Relaxed crystal structures

Sb16Se21S3 (P-1), relaxed in r2SCAN+rVV10:
{"group": "P-1", "cell": {"a": 14.046, "b": 14.048, "c": 14.379, "alpha": 108.29, "beta": 108.12, "gamma": 111.15}, "sites": [["Sb", "2i", 0.0374, 0.3669, 0.0291], ["Sb", "2i", 0.1047, 0.6399, 0.361], ["Sb", "2i", 0.1174, 0.1548, 0.1432], ["Sb", "2i", 0.1166, 0.2883, 0.5305], ["Sb", "2i", 0.1318, 0.0984, 0.8561], ["Sb", "2i", 0.1358, 0.9582, 0.4696], ["Sb", "2i", 0.155, 0.6147, 0.6472], ["Sb", "2i", 0.2123, 0.8844, 0.9696], ["Sb", "2i", 0.2896, 0.6173, 0.032], ["Sb", "2i", 0.3429, 0.8817, 0.358], ["Sb", "2i", 0.3628, 0.3984, 0.1414], ["Sb", "2i", 0.3682, 0.5397, 0.5307], ["Sb", "2i", 0.3833, 0.2131, 0.4689], ["Sb", "2i", 0.3842, 0.3445, 0.8531], ["Sb", "2i", 0.4035, 0.8698, 0.6456], ["Sb", "2i", 0.4604, 0.133, 0.97], ["Se", "2i", 0.0305, 0.9, 0.054], ["Se", "2i", 0.053, 0.8621, 0.7908], ["Se", "2i", 0.0972, 0.1549, 0.6286], ["Se", "2i", 0.0987, 0.6536, 0.8735], ["Se", "2i", 0.1016, 0.4743, 0.447], ["Se", "2i", 0.1381, 0.4453, 0.7101], ["Se", "2i", 0.148, 0.7811, 0.5556], ["Se", "2i", 0.1538, 0.0962, 0.3726], ["Se", "2i", 0.1534, 0.6006, 0.1298], ["Se", "2i", 0.1952, 0.3899, 0.2097], ["Se", "2i", 0.2206, 0.3514, 0.9453], ["Se", "2i", 0.3025, 0.1098, 0.7896], ["Se", "2i", 0.3459, 0.8998, 0.871], ["Se", "2i", 0.3509, 0.4056, 0.6268], ["Se", "2i", 0.3623, 0.0532, 0.2909], ["Se", "2i", 0.3904, 0.6977, 0.7104], ["Se", "2i", 0.3989, 0.3458, 0.369], ["Se", "2i", 0.4028, 0.0328, 0.5559], ["Se", "2i", 0.4059, 0.8506, 0.1272], ["Se", "2i", 0.4451, 0.638, 0.2116], ["Se", "2i", 0.4721, 0.6016, 0.9486], ["S", "2i", 0.1203, 0.8086, 0.3025], ["S", "2i", 0.2683, 0.1525, 0.0448], ["S", "2i", 0.3462, 0.7323, 0.4548]]}

OsSbSe (P21/c), relaxed in r2SCAN+rVV10:
{"group": "P2_1/c", "cell": {"a": 6.392, "b": 6.32, "c": 6.432, "beta": 112.84}, "sites": [["Os", "4e", 0.287, 0.0055, 0.3002], ["Sb", "4e", 0.1448, 0.6351, 0.3789], ["Se", "4e", 0.3495, 0.3668, 0.1831]]}

FeSbSe (P21/c), relaxed in r2SCAN+rVV10:
{"group": "P2_1/c", "cell": {"a": 6.181, "b": 6.077, "c": 6.188, "beta": 113.44}, "sites": [["Fe", "4e", 0.2905, 0.009, 0.2983], ["Sb", "4e", 0.1432, 0.6383, 0.3752], ["Se", "4e", 0.3537, 0.3619, 0.1725]]}

GaRh12Sb11Se12 (P3), relaxed in r2SCAN+rVV10:
{"group": "P3", "cell": {"a": 8.737, "c": 10.741}, "sites": [["Rh", "1a", 0, 0, 0.9957], ["Rh", "1c", "2/3", "1/3", 0.3293], ["Rh", "1b", "1/3", "2/3", 0.6622], ["Rh", "3d", 0.1695, 0.8392, 0.3356], ["Rh", "3d", 0.8382, 0.1742, 0.6691], ["Rh", "3d", 0.5035, 0.5068, 0.0012], ["Ga", "1a", 0, 0, 0.6203], ["Sb", "1c", "2/3", "1/3", 0.955], ["Sb", "1b", "1/3", "2/3", 0.2906], ["Sb", "3d", 0.7514, 0.002, 0.1266], ["Sb", "3d", 0.4179, 0.3353, 0.4603], ["Sb", "3d", 0.0837, 0.6691, 0.7921], ["Se", "1a", 0, 0, 0.3851], ["Se", "1c", "2/3", "1/3", 0.7075], ["Se", "1b", "1/3", "2/3", 0.0453], ["Se", "3d", 0.9146, 0.3288, 0.2073], ["Se", "3d", 0.5834, 0.6649, 0.5414], ["Se", "3d", 0.2456, 0.9957, 0.8725]]}

InRh12Sb10Se13 (P3), relaxed in r2SCAN+rVV10:
{"group": "P3", "cell": {"a": 8.731, "c": 10.757}, "sites": [["Rh", "1a", 0, 0, 0.9957], ["Rh", "1c", "2/3", "1/3", 0.3306], ["Rh", "1b", "1/3", "2/3", 0.663], ["Rh", "3d", 0.1698, 0.8391, 0.335], ["Rh", "3d", 0.8326, 0.1806, 0.6738], ["Rh", "3d", 0.5046, 0.5028, 0.0011], ["In", "1a", 0, 0, 0.6267], ["Se", "1c", "2/3", "1/3", 0.956], ["Sb", "1b", "1/3", "2/3", 0.2923], ["Sb", "3d", 0.7527, 0.0026, 0.1277], ["Sb", "3d", 0.4175, 0.3344, 0.4622], ["Sb", "3d", 0.0844, 0.6695, 0.7916], ["Se", "1a", 0, 0, 0.3777], ["Se", "1c", "2/3", "1/3", 0.7197], ["Se", "1b", "1/3", "2/3", 0.0434], ["Se", "3d", 0.9135, 0.3288, 0.2082], ["Se", "3d", 0.5832, 0.6633, 0.5423], ["Se", "3d", 0.2472, 0.9967, 0.8737]]}

InRh12Sb10Se13 (P1), relaxed in r2SCAN+rVV10:
{"group": "P1", "cell": {"a": 8.729, "b": 8.78, "c": 10.674, "alpha": 89.74, "beta": 90.01, "gamma": 119.79}, "sites": [["Rh", "1a", 0, 0, 0.9957], ["Rh", "1a", 0.6658, 0.3376, 0.3311], ["Rh", "1a", 0.3287, 0.6683, 0.6696], ["Rh", "1a", 0.1683, 0.8416, 0.3374], ["Rh", "1a", 0.1607, 0.3353, 0.336], ["Rh", "1a", 0.6686, 0.8342, 0.3382], ["Rh", "1a", 0.8325, 0.1798, 0.6725], ["Rh", "1a", 0.8279, 0.66, 0.677], ["Rh", "1a", 0.3404, 0.1627, 0.6753], ["Rh", "1a", 0.502, 0.5091, 0.0049], ["Rh", "1a", 0.4888, 0.996, 0.0028], ["Rh", "1a", 0.0027, 0.5031, -0.0006], ["In", "1a", -0.0021, 0.003, 0.6275], ["Sb", "1a", 0.6628, 0.3335, 0.9589], ["Sb", "1a", 0.3325, 0.6699, 0.2945], ["Sb", "1a", 0.751, 0.0056, 0.1275], ["Sb", "1a", 0.9964, 0.7515, 0.1292], ["Sb", "1a", 0.2492, 0.2499, 0.1274], ["Sb", "1a", 0.4156, 0.3365, 0.4648], ["Sb", "1a", 0.6642, 0.0858, 0.4626], ["Sb", "1a", 0.9163, 0.5844, 0.4629], ["Se", "1a", 0.0845, 0.6756, 0.7951], ["Sb", "1a", 0.3289, 0.4132, 0.7955], ["Sb", "1a", 0.5861, 0.9194, 0.7939], ["Se", "1a", -0.0007, 0.004, 0.3771], ["Se", "1a", 0.6661, 0.3351, 0.7154], ["Se", "1a", 0.3332, 0.6696, 0.0476], ["Se", "1a", 0.9145, 0.3351, 0.2046], ["Se", "1a", 0.6693, 0.5894, 0.2106], ["Se", "1a", 0.4126, 0.0876, 0.2103], ["Se", "1a", 0.583, 0.6649, 0.5505], ["Se", "1a", 0.3352, 0.9223, 0.544], ["Se", "1a", 0.0782, 0.4191, 0.5446], ["Se", "1a", 0.2423, 0.9895, 0.8736], ["Se", "1a", 0.0022, 0.2539, 0.8743], ["Se", "1a", 0.7475, 0.7542, 0.8773]]}
